Relaxed structures: P-6m2 MoP(10-10) on P63/mcm Sc5Ge3(10-10)

9 cells of MoP(10-10) on 2 of Sc5Ge3(10-10), with [1-219] along [1-213]; the film is strained by +3.2% and −2.2% in the plane and +0.0% along its normal. The learned potential PET-MAD placed the film on the substrate, for up to three pairs of terminations. DFT then relaxed up to 6 Å on each side of the interface, with the rest of the substrate held and the rest of the film rigid, and the same atoms of each slab alone.

The interface (24 Ge, 45 Mo, 45 P and 40 Sc atoms), relaxed in r2SCAN+rVV10:
154
Lattice="5.8889 7.9262 0 -5.8889 7.9262 0 0 0 40.32" pbc="T T F"
Sc -1.481 2.246 7.293
Sc 1.474 5.685 7.298
Sc -1.481 10.172 7.293
Sc 1.474 13.611 7.298
Ge 1.47 2.982 7.394
Ge -1.469 4.944 7.401
Ge 1.47 10.909 7.394
Ge -1.469 12.87 7.401
Sc -1.474 6.955 9.029
Sc 4.415 6.955 9.029
Sc -4.419 8.899 9.029
Sc 1.47 8.899 9.029
Sc -2.944 3.964 9.644
Sc 0.001 3.963 9.644
Sc 2.945 3.964 9.644
Sc 0.001 11.889 9.644
Ge -4.413 6.386 9.959
Ge 1.476 6.386 9.959
Ge -1.469 9.467 9.953
Ge 4.42 9.467 9.953
Ge 1.475 2.403 11.508
Ge -1.47 5.523 11.51
Ge 1.475 10.329 11.508
Ge -1.47 13.45 11.51
Sc -5.887 7.926 11.895
Sc -2.943 7.927 11.897
Sc 0.002 7.926 11.895
Sc 2.945 7.927 11.897
Sc -1.472 3.008 12.521
Sc 1.472 4.918 12.521
Sc -1.472 10.935 12.521
Sc 1.472 12.844 12.521
Sc 1.472 2.054 14.174
Sc -1.472 5.872 14.174
Ge -4.417 7.08 14.174
Ge 1.472 7.08 14.174
Ge -1.472 8.772 14.174
Ge 4.417 8.772 14.174
Sc 1.472 9.98 14.174
Sc -1.472 13.799 14.174
Sc -1.463 3.03 15.833
Sc 1.408 4.918 15.82
Sc -1.39 10.93 15.831
Sc 1.52 12.834 15.844
Sc -5.88 7.921 16.43
Sc 2.944 7.974 16.447
Sc 0 7.896 16.474
Sc -2.942 7.962 16.487
Ge 1.378 2.435 16.883
Ge -1.464 5.508 16.898
Ge 1.44 10.342 16.87
Ge -1.419 13.46 16.859
Ge -4.457 6.359 18.225
Ge 4.481 9.54 18.197
Ge 1.599 6.313 18.251
Ge -1.414 9.463 18.381
Sc -2.879 11.875 18.566
Sc 2.927 11.796 18.864
Sc 0.05 11.974 18.972
Sc 0.033 4.006 19.151
Sc 4.424 7.045 19.227
Sc 1.592 8.811 19.332
Sc -4.512 8.906 19.262
Sc -1.763 6.947 19.367
P 0.653 6.525 21.021
P 1.381 10.867 21.007
P 0.087 2.147 21.126
P 2.539 3.8 21.056
P -1.829 4.787 21.054
P -1.234 9.097 21.05
P -0.583 13.484 21.072
P -3.812 7.369 21.165
P 3.336 8.264 21.195
Mo 3.012 6.029 22.128
Mo 5.644 7.811 22.12
Mo 3.651 10.512 22.122
Mo -0.928 11.303 22.078
Mo 1.713 13.05 22.098
Mo 0.378 4.35 22.176
Mo -1.553 6.956 22.21
Mo 1.03 8.689 22.168
Mo -3.538 9.561 22.197
P 0.383 12.209 23.928
P -0.929 3.412 23.99
P 1.718 5.188 23.995
P -2.898 6.045 23.989
P 4.319 6.926 23.952
P -0.252 7.823 24.035
P -4.854 8.69 23.998
P 2.364 9.587 23.97
P -2.218 10.461 23.988
Mo 1.373 2.975 24.907
Mo -0.592 5.613 24.914
Mo 2.036 7.379 24.902
Mo -2.554 8.258 24.913
Mo 4.645 9.133 24.894
Mo 0.068 10.03 24.901
Mo 2.676 11.779 24.894
Mo -1.895 12.661 24.894
Mo 0.718 14.41 24.89
P 0.065 2.092 26.767
P 2.682 3.853 26.767
P -1.898 4.734 26.767
P 0.719 6.495 26.767
P -3.861 7.376 26.767
P 3.337 8.257 26.767
P -1.244 9.138 26.767
P 1.374 10.899 26.767
P -0.589 13.541 26.767
Mo 0.392 4.295 27.694
Mo 3.009 6.056 27.694
Mo -1.571 6.937 27.694
Mo 5.627 7.817 27.694
Mo 1.046 8.698 27.694
Mo -3.534 9.579 27.694
Mo 3.664 10.459 27.694
Mo -0.917 11.34 27.694
Mo 1.701 13.101 27.694
P -0.919 3.413 29.561
P 1.699 5.174 29.561
P -2.881 6.055 29.561
P 4.316 6.936 29.561
P -0.264 7.816 29.561
P -4.845 8.697 29.561
P 2.353 9.578 29.561
P -2.227 10.458 29.561
P 0.39 12.22 29.561
Mo 1.374 2.972 30.486
Mo -0.589 5.614 30.486
Mo 2.028 7.375 30.486
Mo -2.552 8.256 30.486
Mo 4.645 9.136 30.486
Mo 0.065 10.017 30.486
Mo 2.682 11.778 30.486
Mo -1.898 12.659 30.486
Mo 0.719 14.421 30.486
P 0.065 2.089 32.391
P 2.682 3.85 32.391
P -1.898 4.731 32.391
P 0.719 6.493 32.391
P -3.861 7.373 32.391
P 3.337 8.254 32.391
P -1.244 9.135 32.391
P 1.374 10.896 32.391
P -0.589 13.538 32.391
Mo 0.392 4.291 33.087
Mo 3.01 6.053 33.087
Mo -1.571 6.934 33.087
Mo 5.627 7.814 33.087
Mo 1.047 8.695 33.087
Mo -3.534 9.576 33.087
Mo 3.664 10.456 33.087
Mo -0.916 11.337 33.087
Mo 1.701 13.098 33.087

The strained slab of P-6m2 MoP(10-10) alone (45 Mo and 45 P atoms), relaxed in r2SCAN+rVV10:
90
Lattice="5.8889 7.9262 0 -5.8889 7.9262 0 0 0 25.6" pbc="T T F"
P 0.088 2.118 6.799
P 2.706 3.879 6.799
P -1.875 4.76 6.799
P 0.743 6.521 6.799
P -3.837 7.402 6.799
P 3.36 8.283 6.798
P -1.22 9.163 6.798
P 1.397 10.925 6.798
P -0.566 13.567 6.798
Mo 0.417 4.319 7.823
Mo 3.034 6.081 7.823
Mo -1.546 6.961 7.823
Mo 5.652 7.842 7.823
Mo 1.071 8.723 7.823
Mo -3.509 9.604 7.823
Mo 3.689 10.484 7.823
Mo -0.892 11.365 7.823
Mo 1.726 13.126 7.823
P -0.892 3.438 9.65
P 1.726 5.199 9.65
P -2.855 6.08 9.65
P 4.343 6.961 9.65
P -0.237 7.842 9.65
P -4.818 8.722 9.65
P 2.38 9.603 9.65
P -2.2 10.484 9.65
P 0.417 12.245 9.65
Mo 1.398 2.998 10.569
Mo -0.565 5.64 10.569
Mo 2.053 7.401 10.569
Mo -2.527 8.282 10.569
Mo 4.67 9.163 10.569
Mo 0.09 10.043 10.569
Mo 2.707 11.805 10.569
Mo -1.873 12.685 10.569
Mo 0.744 14.447 10.569
P 0.09 2.117 12.433
P 2.707 3.878 12.433
P -1.873 4.759 12.433
P 0.744 6.52 12.433
P -3.836 7.401 12.433
P 3.361 8.282 12.433
P -1.219 9.162 12.433
P 1.398 10.924 12.433
P -0.565 13.566 12.433
Mo 0.417 4.319 13.36
Mo 3.034 6.081 13.36
Mo -1.546 6.962 13.36
Mo 5.651 7.842 13.36
Mo 1.071 8.723 13.36
Mo -3.509 9.604 13.36
Mo 3.688 10.484 13.36
Mo -0.892 11.365 13.36
Mo 1.725 13.126 13.36
P -0.894 3.438 15.227
P 1.723 5.199 15.227
P -2.857 6.08 15.227
P 4.341 6.96 15.227
P -0.24 7.841 15.227
P -4.82 8.722 15.227
P 2.378 9.602 15.227
P -2.203 10.483 15.227
P 0.415 12.245 15.227
Mo 1.398 2.997 16.153
Mo -0.565 5.639 16.153
Mo 2.053 7.4 16.153
Mo -2.528 8.281 16.153
Mo 4.67 9.161 16.153
Mo 0.09 10.042 16.153
Mo 2.707 11.803 16.153
Mo -1.873 12.684 16.153
Mo 0.744 14.445 16.153
P 0.09 2.114 18.057
P 2.707 3.875 18.057
P -1.873 4.756 18.057
P 0.744 6.517 18.057
P -3.836 7.398 18.057
P 3.361 8.279 18.057
P -1.219 9.159 18.057
P 1.398 10.921 18.057
P -0.565 13.563 18.057
Mo 0.417 4.316 18.753
Mo 3.034 6.078 18.753
Mo -1.546 6.958 18.753
Mo 5.652 7.839 18.753
Mo 1.071 8.72 18.753
Mo -3.509 9.6 18.753
Mo 3.689 10.481 18.753
Mo -0.892 11.362 18.753
Mo 1.726 13.123 18.753

The interface (24 Ge, 45 Mo, 45 P and 40 Sc atoms), relaxed in r2SCAN+rVV10:
154
Lattice="5.8889 7.9262 0 -5.8889 7.9262 0 0 0 40.32" pbc="T T F"
Ge 1.477 2.271 7.293
Ge -1.464 5.652 7.295
Ge 1.477 10.198 7.293
Ge -1.464 13.578 7.295
Sc -0.001 0.003 7.734
Sc -2.944 7.922 7.733
Sc -0.001 7.929 7.734
Sc 2.945 7.922 7.733
Sc -1.482 3.044 8.146
Sc 1.461 4.881 8.139
Sc -1.482 10.97 8.146
Sc 1.461 12.807 8.139
Sc 1.468 2.044 9.959
Sc -1.473 5.883 9.961
Ge -4.42 7.018 9.959
Ge 1.469 7.018 9.959
Ge -1.475 8.834 9.96
Ge 4.414 8.834 9.96
Sc 1.468 9.97 9.959
Sc -1.473 13.809 9.961
Sc -1.477 3.022 11.613
Sc 1.472 4.904 11.613
Sc -1.477 10.948 11.613
Sc 1.472 12.83 11.613
Sc 0 0 12.228
Sc -2.944 7.926 12.228
Sc 0 7.926 12.228
Sc 2.944 7.926 12.228
Ge 1.472 2.405 12.639
Ge -1.472 5.522 12.639
Ge 1.472 10.331 12.639
Ge -1.472 13.448 12.639
Ge -4.417 6.368 14.104
Ge 1.472 6.368 14.104
Ge -1.472 9.485 14.104
Ge 4.417 9.485 14.104
Sc -2.944 3.963 14.516
Sc 0 3.963 14.516
Sc 2.944 3.963 14.516
Sc 0 11.889 14.516
Sc -1.439 6.939 15.126
Sc 4.392 6.967 15.101
Sc -4.451 8.913 15.126
Sc 1.497 8.884 15.101
Sc -1.445 9.906 16.721
Sc 1.444 13.872 16.721
Ge 1.409 3.031 16.848
Ge -1.41 4.893 16.848
Sc 1.462 5.967 16.767
Sc 4.426 9.884 16.767
Ge 1.43 10.947 16.752
Ge -1.431 12.829 16.752
Sc 4.376 6.892 18.849
Sc 1.511 8.958 18.849
Sc 2.862 11.796 18.916
Sc -2.864 11.98 18.916
Sc -0.001 11.887 19
Sc -1.332 6.866 19.06
Sc -4.56 8.981 19.058
Ge -4.35 6.263 19.193
Ge -1.542 9.583 19.191
Sc -0.001 3.961 19.325
Ge 1.596 6.273 19.285
Ge 4.29 9.576 19.286
P 1.035 10.528 20.988
P -1.035 13.25 20.988
P 2.098 3.417 21.138
P -2.097 4.51 21.136
P 2.945 7.926 21.07
P -0.235 1.814 21.218
P 0.237 6.112 21.219
P -4.255 7.121 21.274
P -1.631 8.731 21.274
Mo -1.337 11.018 22.02
Mo 1.338 12.76 22.019
Mo 2.584 5.693 22.08
Mo 5.199 7.478 22.142
Mo 0.692 8.374 22.143
Mo 3.306 10.159 22.079
Mo 0 3.963 22.301
Mo -1.947 6.622 22.265
Mo -3.941 9.23 22.265
P 3.912 6.598 23.944
P 1.979 9.254 23.944
P 0.001 11.889 23.866
P -1.355 3.067 24.042
P 1.356 4.859 24.042
P -3.313 5.706 24.007
P -0.62 7.5 24.045
P -5.268 8.352 24.045
P -2.575 10.145 24.007
Mo 0.986 2.638 24.939
Mo -0.984 5.287 24.939
Mo 1.648 7.057 24.915
Mo -2.944 7.926 24.93
Mo 4.242 8.795 24.915
Mo -0.314 9.704 24.902
Mo 2.273 11.445 24.896
Mo -2.272 12.333 24.896
Mo 0.315 14.074 24.902
P -0.327 1.761 26.778
P 2.291 3.522 26.778
P -2.29 4.403 26.778
P 0.328 6.164 26.778
P -4.253 7.045 26.778
P 2.945 7.926 26.778
P -1.635 8.806 26.778
P 0.982 10.568 26.778
P -0.981 13.21 26.778
Mo 0 3.963 27.706
Mo 2.618 5.725 27.706
Mo -1.962 6.605 27.706
Mo 5.235 7.486 27.706
Mo 0.655 8.367 27.706
Mo -3.925 9.248 27.706
Mo 3.272 10.128 27.706
Mo -1.308 11.009 27.706
Mo 1.309 12.77 27.706
P -1.31 3.082 29.573
P 1.307 4.843 29.573
P -3.273 5.724 29.573
P 3.924 6.604 29.573
P -0.656 7.485 29.573
P -5.236 8.366 29.573
P 1.961 9.246 29.573
P -2.619 10.127 29.573
P -0.002 11.889 29.573
Mo 0.982 2.64 30.498
Mo -0.981 5.283 30.498
Mo 1.636 7.044 30.498
Mo -2.944 7.925 30.498
Mo 4.254 8.805 30.498
Mo -0.327 9.686 30.498
Mo 2.291 11.447 30.498
Mo -2.29 12.328 30.498
Mo 0.328 14.089 30.498
P -0.327 1.758 32.403
P 2.291 3.519 32.403
P -2.29 4.4 32.403
P 0.328 6.161 32.403
P -4.253 7.042 32.403
P 2.945 7.923 32.403
P -1.635 8.803 32.403
P 0.982 10.565 32.403
P -0.981 13.207 32.403
Mo 0.001 3.96 33.099
Mo 2.618 5.722 33.099
Mo -1.962 6.602 33.099
Mo 5.235 7.483 33.099
Mo 0.655 8.364 33.099
Mo -3.925 9.244 33.099
Mo 3.272 10.125 33.099
Mo -1.308 11.006 33.099
Mo 1.309 12.767 33.099

The interface (24 Ge, 45 Mo, 45 P and 40 Sc atoms), relaxed in r2SCAN+rVV10:
154
Lattice="5.8889 7.9262 0 -5.8889 7.9262 0 0 0 40.32" pbc="T T F"
Sc -1.474 6.857 7.368
Sc 4.415 6.857 7.368
Sc -4.418 8.998 7.367
Sc 1.471 8.998 7.367
Sc -2.944 3.964 7.896
Sc 0.004 3.963 7.899
Sc 2.945 3.964 7.896
Sc 0.004 11.889 7.899
Ge -4.415 6.387 8.037
Ge 1.474 6.387 8.037
Ge -1.467 9.465 8.033
Ge 4.421 9.465 8.033
Ge 1.476 2.418 9.743
Ge -1.47 5.509 9.745
Ge 1.475 10.344 9.743
Ge -1.47 13.435 9.745
Sc 0 0.002 10.103
Sc -2.943 7.927 10.105
Sc 0 7.928 10.103
Sc 2.945 7.927 10.105
Sc -1.474 2.99 10.75
Sc 1.472 4.936 10.75
Sc -1.474 10.916 10.75
Sc 1.471 12.863 10.75
Sc 1.472 2.054 12.393
Sc -1.472 5.872 12.393
Ge -4.417 7.08 12.393
Ge 1.472 7.08 12.393
Ge -1.472 8.772 12.393
Ge 4.417 8.772 12.393
Sc 1.472 9.98 12.393
Sc -1.472 13.799 12.393
Sc -1.472 3.008 14.047
Sc 1.472 4.918 14.047
Sc -1.472 10.935 14.047
Sc 1.472 12.844 14.047
Sc -2.962 7.934 14.633
Sc -0.019 7.921 14.673
Sc 2.925 7.927 14.709
Sc 5.871 7.937 14.673
Ge 1.455 2.421 15.075
Ge -1.511 5.509 15.077
Ge 1.438 10.301 15.089
Ge -1.484 13.483 15.082
Ge -4.45 6.439 16.541
Ge -1.503 9.44 16.526
Ge 1.443 6.453 16.624
Ge 4.38 9.428 16.61
Sc 2.938 4.041 16.914
Sc 2.865 11.833 16.926
Sc -0.038 11.9 16.878
Sc -0.039 3.97 16.969
Sc -1.635 6.908 17.51
Sc -4.361 8.989 17.537
Sc 4.384 6.965 17.735
Sc 1.396 8.923 17.732
Ge 1.707 3.282 19.114
Ge -1.806 4.713 19.113
Sc -1.081 1.961 19.247
Sc -4.433 6.232 19.223
Sc -1.514 9.676 19.203
Ge 1.016 11.247 19.221
Ge -1.285 12.574 19.17
Sc 0.883 6.011 19.261
P 5.183 7.636 20.724
P 0.401 8.328 20.739
P -4.104 9.224 20.727
P -2.147 6.822 20.763
P -0.22 4.045 21.009
P 3.063 10.2 20.996
P 2.469 5.818 21.092
P -1.517 11.127 21.215
P 1.146 12.806 21.239
Mo 2.746 8.018 21.949
Mo -0.49 1.836 22.005
Mo 2.082 3.589 21.982
Mo -2.471 4.511 21.996
Mo 0.106 6.251 22.02
Mo -4.431 7.138 22.017
Mo -1.832 8.892 22.016
Mo 0.814 10.576 21.961
Mo -1.172 13.355 21.959
P 0.793 2.727 23.842
P 1.433 7.144 23.814
P 4.056 8.891 23.809
P -0.517 9.754 23.843
P 2.095 11.52 23.835
P -2.491 12.435 23.829
P 0.119 14.204 23.845
P -1.194 5.377 23.857
P -3.142 8.02 23.856
Mo 1.109 4.939 24.75
Mo -0.199 11.98 24.749
Mo -1.508 3.166 24.754
Mo -3.475 5.81 24.752
Mo 3.719 6.707 24.753
Mo -0.851 7.574 24.776
Mo -5.438 8.46 24.772
Mo 1.772 9.325 24.752
Mo -2.815 10.224 24.753
P -0.199 4.052 26.622
P 2.418 5.814 26.622
P -2.162 6.695 26.622
P 5.036 7.575 26.622
P 0.455 8.456 26.622
P -4.125 9.337 26.622
P 3.073 10.217 26.622
P -1.508 11.098 26.622
P 1.11 12.859 26.622
Mo -0.526 1.852 27.55
Mo 2.091 3.613 27.55
Mo -2.489 4.494 27.55
Mo 0.128 6.255 27.55
Mo -4.452 7.136 27.55
Mo 2.745 8.016 27.55
Mo -1.835 8.897 27.55
Mo 0.782 10.658 27.55
Mo -1.181 13.3 27.55
P 0.78 2.731 29.416
P -1.183 5.373 29.416
P 1.435 7.135 29.416
P -3.146 8.015 29.416
P 4.052 8.896 29.416
P -0.528 9.777 29.416
P 2.089 11.538 29.416
P -2.491 12.419 29.416
P 0.126 14.18 29.416
Mo -1.508 3.171 30.342
Mo 1.11 4.932 30.342
Mo -3.471 5.813 30.342
Mo 3.727 6.694 30.342
Mo -0.853 7.574 30.342
Mo -5.434 8.455 30.342
Mo 1.764 9.335 30.342
Mo -2.816 10.216 30.342
Mo -0.199 11.978 30.342
P -0.199 4.05 32.246
P 2.418 5.811 32.246
P -2.162 6.692 32.246
P 5.036 7.572 32.246
P 0.455 8.453 32.246
P -4.125 9.334 32.246
P 3.073 10.214 32.246
P -1.508 11.095 32.246
P 1.11 12.856 32.246
Mo -0.526 1.848 32.943
Mo 2.091 3.61 32.943
Mo -2.489 4.491 32.943
Mo 0.128 6.252 32.943
Mo -4.452 7.133 32.943
Mo 2.746 8.013 32.943
Mo -1.835 8.894 32.943
Mo 0.783 10.655 32.943
Mo -1.18 13.297 32.943
